Relaxed crystal structures

Al5O6(BO3) (Cmc21), relaxed in HSE06:
{"group": "Cmc2_1", "cell": {"a": 5.676, "b": 14.994, "c": 7.689}, "sites": [["Al", "4a", 0, 0.0567, 0], ["Al", "4a", 0, 0.2033, 0.3511], ["Al", "4a", 0, 0.2445, 0.0008], ["Al", "8b", 0.248, 0.1158, 0.6844], ["B", "4a", 0, 0.4845, 0.4627], ["O", "4a", 0, 0.0453, 0.6117], ["O", "4a", 0, 0.148, 0.1476], ["O", "4a", 0, 0.169, 0.8171], ["O", "4a", 0, 0.3088, 0.2485], ["O", "4a", 0, 0.4536, 0.0909], ["O", "8b", 0.2099, 0.4521, 0.3987], ["O", "8b", 0.2426, 0.1904, 0.4846]]}

Al4B6O15 (R3), relaxed in HSE06:
{"group": "R3", "cell": {"a": 11.472, "c": 6.466}, "sites": [["Al", "3a", 0, 0, 0.22], ["Al", "9b", 0.232, -0.025, 0.2781], ["B", "9b", 0.1844, 0.1414, 0.5335], ["B", "9b", 0.1968, 0.0606, 0.8781], ["O", "9b", 0.0976, 0.1544, 0.4004], ["O", "9b", 0.2889, 0.1301, 0.4532], ["O", "9b", 0.1543, 0.0359, 0.0792], ["O", "9b", 0.2819, 0.0187, 0.8141], ["O", "9b", 0.162, 0.1332, 0.7452]]}
